Relaxed structures: Pca21 ZrO2(110) on R-3m KPrS2(10-14)

3 cells of ZrO2(110) on 3 of KPrS2(10-14), with [1-11] along [20-2-1]; the film is strained by +1.0% and −1.8% in the plane and +0.5% along its normal. The learned potential PET-MAD placed the film on the substrate, for up to three pairs of terminations. DFT then relaxed up to 6 Å on each side of the interface, with the rest of the substrate held and the rest of the film rigid, and the same atoms of each slab alone.

The interface (18 K, 120 O, 18 Pr, 36 S and 60 Zr atoms), relaxed in r2SCAN+rVV10:
252
Lattice="0 8.7677 0 -12.6218 0 0 0 0 48" pbc="T T F"
S -12.62 1.022 6.571
S -8.413 1.022 6.571
S -4.206 1.022 6.571
K -10.515 7.359 6.638
K -6.308 7.359 6.638
K -2.101 7.359 6.638
Pr -10.518 2.86 6.822
Pr -6.311 2.86 6.822
Pr -2.104 2.86 6.822
S -8.415 4.882 6.866
S -4.208 4.882 6.866
S 0 4.882 6.866
S -10.519 3.033 9.629
S -6.312 3.033 9.629
S -2.105 3.033 9.629
K -8.416 0.628 9.743
K -4.209 0.628 9.743
K -0.002 0.628 9.743
Pr -8.417 5.048 9.731
Pr -4.209 5.048 9.731
Pr -0.002 5.048 9.731
S -10.523 7.008 9.891
S -6.316 7.008 9.891
S -2.109 7.008 9.891
S -8.414 5.134 12.657
S -4.207 5.134 12.657
S 0 5.134 12.657
K -10.518 2.711 12.81
K -6.311 2.711 12.81
K -2.104 2.711 12.81
Pr -10.518 7.095 12.81
Pr -6.311 7.095 12.81
Pr -2.104 7.095 12.81
S -8.414 0.288 12.964
S -4.207 0.288 12.964
S 0 0.288 12.964
S -10.518 7.153 15.69
S -6.311 7.153 15.69
S -2.104 7.153 15.69
Pr -8.414 0.346 15.844
Pr -4.207 0.346 15.844
Pr 0 0.346 15.844
K -8.414 4.73 15.844
K -4.207 4.73 15.844
K 0 4.73 15.844
S -10.518 2.307 15.997
S -6.311 2.307 15.997
S -2.104 2.307 15.997
S -8.432 0.446 18.736
S -0.038 0.458 18.718
S -4.15 0.415 18.756
S -8.388 4.302 18.839
Pr -10.552 2.418 18.861
Pr -6.275 2.36 18.876
Pr -2.116 2.469 18.936
K -10.517 6.735 18.864
K -6.367 6.826 18.864
K -2.036 6.766 18.896
S -4.19 4.431 18.99
S -0.031 4.324 19.251
S -6.144 2.518 21.697
Pr -8.389 4.4 21.663
K -12.497 8.676 21.67
S -10.517 2.434 21.78
Pr -4.34 4.767 21.881
S -10.408 6.281 21.929
K -4.058 0.127 21.969
K -8.457 0.191 22.04
S -2.294 2.684 22.133
S -6.573 6.509 22.106
S -1.936 6.534 22.243
Pr -12.498 4.377 22.429
O -8.116 4.172 23.969
O -4.11 4.879 24.169
O -11.877 2.996 24.494
O -11.981 5.972 24.525
O -7.585 8.592 24.533
O -3.648 0.859 24.627
Zr -3.365 3.145 24.744
Zr -7.505 6.377 24.701
Zr -1.237 6.451 24.716
O -9.751 1.53 24.763
O -1.549 4.41 24.771
O -5.452 7.201 24.82
Zr -9.767 3.624 24.923
Zr -11.752 0.955 24.979
O -0.829 8.534 24.984
Zr -5.639 0.449 25.14
O -5.422 2.574 25.146
O -9.382 5.719 25.344
O -10.619 8.232 25.846
O -1.887 2.225 25.938
O -6.43 5.177 25.912
Zr -8.743 0.486 26.25
Zr -0.382 3.637 26.309
Zr -4.535 6.154 26.274
O -2.588 6.958 26.265
Zr -2.53 0.363 26.362
Zr -10.942 6.319 26.464
O -8.649 2.886 26.579
Zr -6.62 3.314 26.585
O -10.934 4.111 26.698
O -3.742 4.221 26.656
O -7.904 7.355 26.694
O -6.768 1.112 26.785
O -12.074 1.636 26.768
O -0.368 5.746 26.764
O -4.539 8.553 26.799
O -5.416 6.293 28.146
O -1.258 8.668 28.076
O -9.626 0.562 28.16
O -5.451 2.861 28.2
O -1.227 3.506 28.209
O -9.668 5.817 28.166
O -3.248 1.516 28.289
O -11.666 7.388 28.332
Zr -9.591 3.717 28.415
O -7.487 4.443 28.36
Zr -1.163 6.606 28.445
Zr -5.384 0.737 28.48
Zr -3.335 3.589 28.55
Zr -7.565 6.531 28.507
Zr -11.738 0.69 28.568
O -2.864 5.643 28.956
O -11.211 2.675 29.1
O -6.999 8.478 29.115
O -8.247 2.406 29.515
O -12.454 5.328 29.515
O -4.039 8.251 29.515
Zr -2.325 0.646 30.034
Zr -6.533 3.569 30.034
Zr -10.74 6.491 30.034
Zr -8.709 0.543 30.164
Zr -0.295 3.466 30.164
Zr -4.502 6.388 30.164
O -0.29 1.252 30.281
O -4.497 4.174 30.281
O -8.704 7.097 30.281
O -5.62 1.649 30.375
O -2.324 2.824 30.404
O -9.827 4.571 30.375
O -6.531 5.747 30.404
O -1.412 7.494 30.375
O -10.739 8.67 30.404
O -7.461 0.079 31.835
O -11.669 3.002 31.835
O -3.254 5.924 31.835
O -3.225 0.6 31.87
O -7.433 3.523 31.87
O -11.64 6.445 31.87
O -9.486 1.637 31.955
O -1.071 4.56 31.955
O -5.279 7.482 31.955
Zr -11.604 0.888 32.083
Zr -3.189 3.811 32.083
Zr -7.397 6.733 32.083
Zr -5.369 0.806 32.211
Zr -9.576 3.729 32.211
Zr -1.162 6.651 32.211
O -4.822 2.792 32.731
O -9.029 5.714 32.731
O -0.614 8.637 32.731
O -1.851 2.523 33.187
O -6.058 5.446 33.187
O -10.266 8.368 33.187
Zr -8.552 0.763 33.706
Zr -0.137 3.686 33.706
Zr -4.345 6.609 33.706
Zr -2.314 0.66 33.836
Zr -6.521 3.583 33.836
Zr -10.729 6.506 33.836
O -6.516 1.369 33.953
O -11.846 1.766 34.047
O -10.724 4.292 33.953
O -3.432 4.689 34.047
O -2.309 7.214 33.953
O -7.639 7.611 34.047
O -4.343 0.019 34.076
O -8.55 2.942 34.076
O -0.136 5.864 34.076
O -1.066 0.197 35.507
O -9.452 0.717 35.542
O -5.273 3.119 35.507
O -1.037 3.64 35.542
O -9.481 6.042 35.507
O -5.244 6.562 35.542
O -3.091 1.755 35.627
O -7.298 4.677 35.627
O -11.505 7.6 35.627
Zr -5.209 1.006 35.755
Zr -9.416 3.928 35.755
Zr -1.001 6.851 35.755
Zr -11.596 0.923 35.883
Zr -3.181 3.846 35.883
Zr -7.388 6.769 35.883
O -11.048 2.909 36.403
O -2.633 5.832 36.403
O -6.841 8.754 36.403
O -8.078 2.649 36.86
O -12.285 5.572 36.86
O -3.87 8.494 36.86
Zr -2.119 0.886 37.315
Zr -6.327 3.809 37.315
Zr -10.534 6.731 37.315
Zr -8.572 0.771 37.464
Zr -0.158 3.694 37.464
Zr -4.365 6.617 37.464
O -0.117 1.498 37.602
O -4.324 4.42 37.602
O -8.532 7.343 37.602
O -5.477 1.877 37.72
O -9.684 4.8 37.72
O -1.269 7.722 37.72
O -10.576 0.121 37.766
O -2.162 3.043 37.766
O -6.369 5.966 37.766
O -7.31 0.342 39.153
O -3.079 0.934 39.164
O -11.517 3.264 39.153
O -7.286 3.857 39.164
O -3.103 6.187 39.153
O -11.494 6.78 39.164
O -9.352 1.84 39.266
O -0.937 4.763 39.266
O -5.144 7.685 39.266
Zr -5.225 1.017 39.596
Zr -11.45 1.149 39.581
Zr -9.432 3.94 39.596
Zr -3.035 4.072 39.581
Zr -1.018 6.862 39.596
Zr -7.242 6.995 39.581
O -0.528 0.131 39.989
O -4.735 3.053 39.989
O -8.942 5.976 39.989
Zr -2.245 0.817 40.94
Zr -8.306 0.985 40.902
O -1.834 2.853 40.877
Zr -6.453 3.74 40.94
Zr -12.513 3.908 40.902
O -6.042 5.775 40.877
Zr -10.66 6.662 40.94
Zr -4.099 6.831 40.902
O -10.249 8.698 40.877
O -6.367 1.65 41.187
O -10.574 4.572 41.187
O -2.159 7.495 41.187
O -4.128 0.222 41.392
O -11.896 2.086 41.352
O -8.336 3.145 41.392
O -3.482 5.008 41.352
O -12.543 6.067 41.392
O -7.689 7.931 41.352

The strained slab of Pca21 ZrO2(110) alone (120 O and 60 Zr atoms), relaxed in r2SCAN+rVV10:
180
Lattice="0 8.7677 0 -12.6218 0 0 0 0 30.24" pbc="T T F"
O -3.564 0.663 6.75
O -11.798 2.755 6.69
O -7.771 3.586 6.75
O -3.384 5.677 6.69
O -11.979 6.509 6.75
O -7.591 8.6 6.69
O -9.695 1.448 6.878
O -1.28 4.37 6.878
O -5.487 7.293 6.878
Zr -11.725 0.784 7.122
Zr -3.311 3.707 7.122
Zr -7.518 6.629 7.122
Zr -5.497 0.557 7.168
O -5.167 2.74 7.222
Zr -9.704 3.479 7.168
O -9.374 5.663 7.222
Zr -1.29 6.402 7.168
O -0.96 8.586 7.222
O -2.063 2.41 8.117
O -6.27 5.332 8.117
O -10.478 8.255 8.117
Zr -2.511 0.482 8.52
Zr -8.706 0.595 8.472
Zr -6.718 3.405 8.519
Zr -0.291 3.517 8.472
Zr -10.925 6.327 8.519
Zr -4.499 6.44 8.472
O -6.672 1.213 8.8
O -10.879 4.136 8.8
O -2.465 7.058 8.8
O -12.116 1.545 8.905
O -8.748 2.759 8.915
O -3.701 4.468 8.905
O -0.333 5.681 8.915
O -7.908 7.39 8.905
O -4.54 8.604 8.915
O -1.223 0.013 10.309
O -5.431 2.935 10.309
O -9.638 5.858 10.309
O -9.616 0.557 10.367
O -1.201 3.48 10.367
O -5.409 6.402 10.367
O -3.264 1.556 10.467
O -7.472 4.479 10.467
O -11.679 7.401 10.467
Zr -5.38 0.844 10.611
Zr -9.588 3.766 10.611
Zr -1.173 6.689 10.611
Zr -11.751 0.704 10.752
Zr -3.337 3.626 10.752
Zr -7.544 6.549 10.752
O -11.224 2.718 11.221
O -2.809 5.641 11.221
O -7.017 8.563 11.221
O -8.245 2.45 11.678
O -12.452 5.372 11.678
O -4.038 8.295 11.678
Zr -2.324 0.69 12.197
Zr -6.531 3.612 12.197
Zr -10.738 6.535 12.197
Zr -8.708 0.587 12.327
Zr -0.293 3.51 12.327
Zr -4.5 6.432 12.327
O -0.288 1.296 12.444
O -4.496 4.218 12.444
O -8.703 7.141 12.444
O -5.618 1.693 12.538
O -9.825 4.615 12.538
O -1.411 7.538 12.538
O -2.322 2.868 12.567
O -6.53 5.791 12.567
O -10.737 8.714 12.567
O -7.46 0.123 13.998
O -3.224 0.644 14.033
O -11.667 3.046 13.998
O -7.431 3.567 14.033
O -3.253 5.968 13.998
O -11.638 6.489 14.033
O -9.484 1.681 14.117
O -1.07 4.604 14.117
O -5.277 7.526 14.117
Zr -11.602 0.932 14.246
Zr -3.188 3.855 14.246
Zr -7.395 6.777 14.246
Zr -5.368 0.85 14.373
Zr -9.575 3.772 14.373
Zr -1.16 6.695 14.373
O -4.82 2.836 14.894
O -9.027 5.758 14.894
O -0.613 8.681 14.894
O -1.85 2.567 15.35
O -6.057 5.49 15.35
O -10.264 8.412 15.35
Zr -8.55 0.807 15.869
Zr -0.136 3.73 15.869
Zr -4.343 6.652 15.869
Zr -2.312 0.704 15.998
Zr -6.52 3.627 15.998
Zr -10.727 6.55 15.998
O -6.515 1.413 16.116
O -10.722 4.335 16.116
O -2.308 7.258 16.116
O -4.342 0.063 16.238
O -11.845 1.81 16.21
O -8.549 2.986 16.238
O -3.43 4.733 16.21
O -0.134 5.908 16.238
O -7.637 7.655 16.21
O -1.065 0.241 17.669
O -9.45 0.761 17.705
O -5.272 3.163 17.669
O -1.036 3.684 17.705
O -9.479 6.086 17.669
O -5.243 6.606 17.705
O -3.089 1.799 17.789
O -7.296 4.721 17.789
O -11.504 7.644 17.789
Zr -5.207 1.05 17.918
Zr -9.414 3.972 17.918
Zr -1 6.895 17.918
Zr -11.594 0.967 18.045
Zr -3.179 3.89 18.045
Zr -7.387 6.812 18.045
O -6.839 0.03 18.566
O -11.046 2.953 18.566
O -2.632 5.876 18.566
O -8.076 2.693 19.022
O -12.283 5.615 19.022
O -3.869 8.538 19.022
Zr -2.118 0.93 19.477
Zr -6.325 3.853 19.477
Zr -10.532 6.775 19.477
Zr -8.571 0.815 19.626
Zr -0.156 3.738 19.626
Zr -4.364 6.661 19.626
O -0.116 1.542 19.764
O -4.323 4.464 19.764
O -8.53 7.387 19.764
O -10.575 0.165 19.929
O -5.475 1.921 19.883
O -2.16 3.087 19.929
O -9.682 4.844 19.883
O -6.367 6.01 19.929
O -1.268 7.766 19.883
O -7.308 0.386 21.316
O -3.077 0.978 21.327
O -11.516 3.308 21.316
O -7.285 3.901 21.327
O -3.101 6.231 21.316
O -11.492 6.824 21.327
O -9.35 1.884 21.429
O -0.935 4.807 21.429
O -5.143 7.729 21.429
Zr -11.448 1.193 21.744
Zr -3.034 4.116 21.744
Zr -7.241 7.038 21.744
Zr -5.223 1.061 21.759
Zr -9.431 3.984 21.759
Zr -1.016 6.906 21.759
O -0.526 0.175 22.152
O -4.734 3.097 22.152
O -8.941 6.02 22.152
O -1.833 2.897 23.04
O -6.04 5.819 23.04
O -10.247 8.742 23.04
Zr -2.244 0.861 23.103
Zr -8.304 1.029 23.064
Zr -6.451 3.784 23.103
Zr -12.512 3.952 23.064
Zr -10.658 6.707 23.103
Zr -4.097 6.875 23.064
O -6.365 1.694 23.349
O -10.572 4.616 23.349
O -2.158 7.539 23.349
O -11.894 2.13 23.515
O -3.48 5.052 23.515
O -7.687 7.975 23.515
O -4.127 0.266 23.555
O -8.334 3.189 23.555
O -12.541 6.111 23.555

The interface (18 K, 120 O, 18 Pr, 36 S and 60 Zr atoms), relaxed in r2SCAN+rVV10:
252
Lattice="0 8.7677 0 -12.6218 0 0 0 0 50.4" pbc="T T F"
S -12.62 1.022 7.437
S -8.413 1.022 7.437
S -4.206 1.022 7.437
K -10.515 7.359 7.504
K -6.308 7.359 7.504
K -2.101 7.359 7.504
Pr -10.518 2.86 7.687
Pr -6.311 2.86 7.687
Pr -2.104 2.86 7.687
S -8.415 4.882 7.732
S -4.208 4.882 7.732
S 0 4.882 7.732
S -10.519 3.033 10.494
S -6.312 3.033 10.494
S -2.105 3.033 10.494
K -8.416 0.628 10.609
K -4.209 0.628 10.609
K -0.002 0.628 10.609
Pr -8.417 5.048 10.597
Pr -4.209 5.048 10.597
Pr -0.002 5.048 10.597
S -10.523 7.008 10.757
S -6.316 7.008 10.757
S -2.109 7.008 10.757
S -8.414 5.134 13.523
S -4.207 5.134 13.523
S 0 5.134 13.523
K -10.518 2.711 13.676
K -6.311 2.711 13.676
K -2.104 2.711 13.676
Pr -10.518 7.095 13.676
Pr -6.311 7.095 13.676
Pr -2.104 7.095 13.676
S -8.414 0.288 13.83
S -4.207 0.288 13.83
S 0 0.288 13.83
S -10.518 7.153 16.556
S -6.311 7.153 16.556
S -2.104 7.153 16.556
Pr -8.414 0.346 16.709
Pr -4.207 0.346 16.709
Pr 0 0.346 16.709
K -8.414 4.73 16.709
K -4.207 4.73 16.709
K 0 4.73 16.709
S -10.518 2.307 16.863
S -6.311 2.307 16.863
S -2.104 2.307 16.863
S -4.239 0.453 19.546
S -8.393 0.419 19.595
S -0.012 0.4 19.61
Pr -2.088 2.336 19.729
S -0.018 4.332 19.734
K -10.505 6.787 19.724
K -2.148 6.769 19.68
Pr -10.528 2.369 19.781
Pr -6.347 2.466 19.777
K -6.31 6.705 19.816
S -4.178 4.298 19.925
S -8.479 4.347 20.13
Pr -0.051 4.714 22.539
K -4.353 8.729 22.49
S -10.709 2.461 22.63
K -8.212 8.708 22.626
S -6.311 2.546 22.654
S -2.243 6.36 22.733
Pr -4.15 4.353 22.838
S -1.98 2.443 22.901
S -10.494 6.55 22.909
S -6.218 6.303 23.112
Pr -8.65 4.213 23.176
K -12.611 0.108 23.294
O -12.447 4.986 24.846
O -8.282 2.476 24.938
O -4.139 8.251 24.926
O -4.686 4.48 25.351
Zr -10.812 6.494 25.507
Zr -2.682 0.698 25.591
Zr -5.026 6.551 25.556
O -10.995 0.093 25.704
O -9.857 4.777 25.715
O -8.897 7.469 25.678
Zr -9.096 0.804 25.795
O -0.618 1.462 25.77
O -5.8 1.619 25.816
Zr -6.525 3.447 25.809
Zr -0.764 3.494 25.759
O -1.623 7.773 25.835
O -2.729 2.898 25.873
O -6.851 5.692 26.007
O -3.617 6.104 27.14
O -11.957 3.184 27.206
O -11.952 6.578 27.208
O -7.775 0.321 27.28
O -5.658 7.639 27.341
O -3.552 0.708 27.363
Zr -11.95 0.998 27.378
O -9.859 1.816 27.403
O -7.814 3.579 27.365
Zr -3.516 4.021 27.379
O -1.423 4.728 27.352
Zr -7.746 6.897 27.407
Zr -1.479 6.858 27.547
Zr -9.89 3.937 27.582
Zr -5.685 0.93 27.654
O -5.324 3.136 27.817
O -9.389 5.912 28.101
O -0.896 0.018 28.216
O -2.213 2.703 28.595
O -10.558 8.516 28.559
O -6.434 5.635 28.661
Zr -0.467 3.842 29.13
Zr -4.688 6.75 29.107
Zr -8.877 0.925 29.153
Zr -11.082 6.682 29.231
Zr -2.618 0.83 29.27
Zr -6.895 3.785 29.27
O -11.06 4.479 29.343
O -2.658 7.372 29.345
O -6.816 1.583 29.375
O -12.191 1.946 29.442
O -3.808 4.833 29.418
O -4.676 0.193 29.502
O -8.913 3.122 29.505
O -0.468 6.04 29.472
O -7.972 7.801 29.454
O -1.407 0.382 30.907
O -9.793 0.903 30.942
O -5.615 3.305 30.907
O -1.378 3.825 30.942
O -9.822 6.227 30.907
O -5.586 6.748 30.942
O -3.432 1.94 31.027
O -7.639 4.863 31.027
O -11.846 7.785 31.027
Zr -5.55 1.191 31.155
Zr -9.757 4.114 31.155
Zr -1.343 7.036 31.155
Zr -11.937 1.109 31.283
Zr -3.522 4.031 31.283
Zr -7.73 6.954 31.283
O -7.182 0.172 31.803
O -11.389 3.095 31.803
O -2.975 6.017 31.803
O -8.419 2.826 32.259
O -0.004 5.748 32.259
O -4.212 8.671 32.259
Zr -2.498 1.066 32.778
Zr -6.705 3.989 32.778
Zr -10.912 6.911 32.778
Zr -8.882 0.963 32.908
Zr -0.467 3.886 32.908
Zr -4.674 6.809 32.908
O -0.462 1.672 33.025
O -4.67 4.594 33.025
O -8.877 7.517 33.025
O -10.911 0.322 33.147
O -5.792 2.069 33.119
O -2.496 3.245 33.147
O -9.999 4.992 33.119
O -6.704 6.167 33.147
O -1.585 7.914 33.119
O -7.634 0.499 34.579
O -3.397 1.02 34.614
O -11.841 3.422 34.579
O -7.605 3.943 34.614
O -3.426 6.345 34.579
O -11.812 6.865 34.614
O -9.658 2.057 34.698
O -1.244 4.98 34.698
O -5.451 7.903 34.698
Zr -11.776 1.308 34.827
Zr -3.362 4.231 34.827
Zr -7.569 7.154 34.827
Zr -5.542 1.226 34.954
Zr -9.749 4.149 34.954
Zr -1.334 7.071 34.954
O -0.787 0.289 35.475
O -4.994 3.212 35.475
O -9.201 6.134 35.475
O -10.438 0.021 35.931
O -2.023 2.943 35.931
O -6.231 5.866 35.931
Zr -8.724 1.184 36.449
Zr -0.31 4.106 36.449
Zr -4.517 7.029 36.449
Zr -2.486 1.081 36.58
Zr -6.693 4.003 36.58
Zr -10.901 6.926 36.58
O -6.689 1.789 36.697
O -10.896 4.712 36.697
O -2.481 7.634 36.697
O -4.516 0.44 36.819
O -12.018 2.187 36.791
O -8.723 3.362 36.819
O -3.604 5.109 36.791
O -0.308 6.285 36.819
O -7.811 8.032 36.791
O -1.237 0.612 38.244
O -5.444 3.535 38.244
O -9.652 6.457 38.244
O -9.621 1.137 38.29
O -1.207 4.06 38.29
O -5.414 6.982 38.29
O -3.265 2.179 38.356
O -7.472 5.102 38.356
O -11.679 8.024 38.356
Zr -5.375 1.41 38.462
Zr -9.582 4.333 38.462
Zr -1.167 7.255 38.462
Zr -11.716 1.366 38.597
Zr -3.301 4.288 38.597
Zr -7.508 7.211 38.597
O -6.965 0.406 39.193
O -11.173 3.329 39.193
O -2.758 6.251 39.193
O -4.021 0.103 39.556
O -8.228 3.026 39.556
O -12.435 5.948 39.556
Zr -2.332 1.298 40.087
Zr -6.539 4.22 40.087
Zr -10.746 7.143 40.087
Zr -8.677 1.25 40.418
O -0.285 1.945 40.367
O -5.515 2.319 40.433
Zr -0.262 4.173 40.418
O -4.492 4.868 40.367
O -9.722 5.242 40.433
Zr -4.469 7.096 40.418
O -8.699 7.791 40.367
O -1.308 8.164 40.433
O -10.743 0.521 40.508
O -2.329 3.443 40.508
O -6.536 6.366 40.508
O -3.212 1.092 41.862
O -7.42 4.015 41.862
O -11.627 6.937 41.862
O -7.438 0.756 42.031
Zr -11.616 1.646 41.983
O -11.645 3.678 42.031
Zr -3.201 4.568 41.983
O -3.23 6.601 42.031
Zr -7.408 7.491 41.983
Zr -5.119 1.491 42.14
O -9.604 2.244 42.065
Zr -9.326 4.414 42.14
O -1.189 5.166 42.065
Zr -0.912 7.337 42.14
O -5.397 8.089 42.065
O -0.209 0.358 42.93
O -4.417 3.28 42.93
O -8.624 6.203 42.93

The strained slab of Pca21 ZrO2(110) alone (120 O and 60 Zr atoms), relaxed in r2SCAN+rVV10:
180
Lattice="0 8.7677 0 -12.6218 0 0 0 0 32" pbc="T T F"
O -8.285 2.287 6.941
O -12.492 5.209 6.941
O -4.079 8.132 6.941
Zr -2.648 0.635 7.719
Zr -6.855 3.558 7.719
Zr -11.062 6.48 7.719
O -11.098 0.062 7.832
O -0.636 1.568 7.812
O -2.684 2.984 7.832
O -4.843 4.491 7.812
O -6.891 5.906 7.832
O -9.05 7.414 7.812
Zr -9.148 0.723 7.87
Zr -0.734 3.645 7.87
Zr -4.941 6.568 7.87
O -5.81 1.902 8.004
O -10.017 4.824 8.004
O -1.603 7.747 8.004
O -7.789 0.298 9.345
O -11.996 3.221 9.345
O -3.582 6.144 9.345
O -3.564 0.701 9.435
O -7.771 3.623 9.435
O -11.979 6.546 9.434
Zr -11.998 1.04 9.452
O -9.875 1.824 9.482
Zr -3.583 3.963 9.453
O -1.461 4.747 9.481
Zr -7.791 6.886 9.453
O -5.668 7.669 9.481
Zr -5.728 1.018 9.766
Zr -9.936 3.941 9.766
Zr -1.521 6.864 9.766
O -0.928 0.057 10.318
O -5.135 2.98 10.318
O -9.343 5.902 10.318
O -2.181 2.68 10.665
O -6.388 5.603 10.665
O -10.595 8.525 10.665
Zr -8.912 0.921 11.26
Zr -0.498 3.844 11.26
Zr -4.705 6.767 11.26
Zr -2.654 0.863 11.399
Zr -6.861 3.786 11.399
Zr -11.068 6.708 11.399
O -6.884 1.574 11.502
O -11.091 4.497 11.502
O -2.677 7.419 11.502
O -4.701 0.219 11.616
O -12.192 1.964 11.571
O -8.908 3.142 11.616
O -3.778 4.887 11.571
O -0.493 6.064 11.616
O -7.985 7.809 11.571
O -1.421 0.401 13.035
O -5.628 3.324 13.035
O -9.836 6.247 13.035
O -9.807 0.922 13.07
O -1.392 3.845 13.07
O -5.599 6.767 13.07
O -3.446 1.959 13.155
O -7.653 4.882 13.155
O -11.86 7.804 13.155
Zr -5.564 1.21 13.284
Zr -9.771 4.133 13.284
Zr -1.356 7.056 13.284
Zr -11.951 1.128 13.411
Zr -3.536 4.051 13.411
Zr -7.743 6.973 13.411
O -7.196 0.191 13.932
O -11.403 3.114 13.932
O -2.989 6.036 13.932
O -8.433 2.845 14.387
O -0.018 5.768 14.387
O -4.226 8.69 14.387
Zr -2.512 1.085 14.906
Zr -6.719 4.008 14.906
Zr -10.926 6.931 14.906
Zr -8.896 0.983 15.036
Zr -0.481 3.905 15.036
Zr -4.688 6.828 15.036
O -0.476 1.691 15.153
O -5.806 2.088 15.247
O -4.683 4.614 15.153
O -10.013 5.011 15.247
O -8.891 7.536 15.153
O -1.599 7.934 15.247
O -10.925 0.341 15.276
O -2.51 3.264 15.276
O -6.718 6.187 15.276
O -7.648 0.519 16.707
O -3.411 1.04 16.742
O -11.855 3.441 16.707
O -7.619 3.962 16.742
O -3.44 6.364 16.707
O -11.826 6.885 16.742
O -9.672 2.077 16.827
O -1.258 4.999 16.827
O -5.465 7.922 16.827
Zr -11.79 1.328 16.955
Zr -3.376 4.25 16.955
Zr -7.583 7.173 16.955
Zr -5.555 1.246 17.083
Zr -9.763 4.168 17.083
Zr -1.348 7.091 17.083
O -0.8 0.309 17.603
O -5.008 3.231 17.603
O -9.215 6.154 17.603
O -10.452 0.04 18.059
O -2.037 2.962 18.059
O -6.245 5.885 18.059
Zr -8.738 1.203 18.578
Zr -0.324 4.125 18.578
Zr -4.531 7.048 18.578
Zr -2.5 1.1 18.708
Zr -6.707 4.023 18.708
Zr -10.915 6.945 18.708
O -6.703 1.808 18.825
O -10.91 4.731 18.825
O -2.495 7.654 18.825
O -4.529 0.459 18.948
O -12.032 2.206 18.919
O -8.737 3.381 18.948
O -3.618 5.128 18.919
O -0.322 6.304 18.948
O -7.825 8.051 18.919
O -1.251 0.631 20.372
O -9.635 1.157 20.419
O -5.458 3.554 20.372
O -1.221 4.079 20.419
O -9.666 6.477 20.372
O -5.428 7.002 20.419
O -3.278 2.199 20.484
O -7.486 5.121 20.484
O -11.693 8.044 20.484
Zr -5.388 1.43 20.59
Zr -9.596 4.352 20.59
Zr -1.181 7.275 20.59
Zr -11.729 1.385 20.726
Zr -3.315 4.308 20.726
Zr -7.522 7.23 20.726
O -6.979 0.425 21.321
O -11.187 3.348 21.321
O -2.772 6.27 21.321
O -4.035 0.123 21.685
O -8.242 3.045 21.685
O -12.449 5.968 21.685
Zr -2.345 1.317 22.216
Zr -6.553 4.24 22.216
Zr -10.76 7.162 22.216
Zr -8.69 1.27 22.547
O -0.299 1.965 22.495
Zr -0.276 4.192 22.547
O -4.506 4.887 22.495
Zr -4.483 7.115 22.547
O -8.713 7.81 22.495
O -10.757 0.54 22.636
O -5.529 2.338 22.561
O -2.342 3.462 22.636
O -9.736 5.261 22.561
O -6.55 6.385 22.636
O -1.322 8.184 22.561
O -3.226 1.111 23.991
O -7.434 4.034 23.991
O -11.641 6.957 23.991
Zr -11.629 1.665 24.111
Zr -3.215 4.588 24.111
Zr -7.422 7.51 24.111
O -7.452 0.775 24.159
O -9.618 2.263 24.193
O -11.659 3.698 24.159
O -1.203 5.185 24.193
O -3.244 6.62 24.159
O -5.411 8.108 24.193
Zr -5.133 1.511 24.268
Zr -9.34 4.433 24.268
Zr -0.926 7.356 24.268
O -0.223 0.377 25.058
O -4.431 3.3 25.058
O -8.638 6.222 25.058
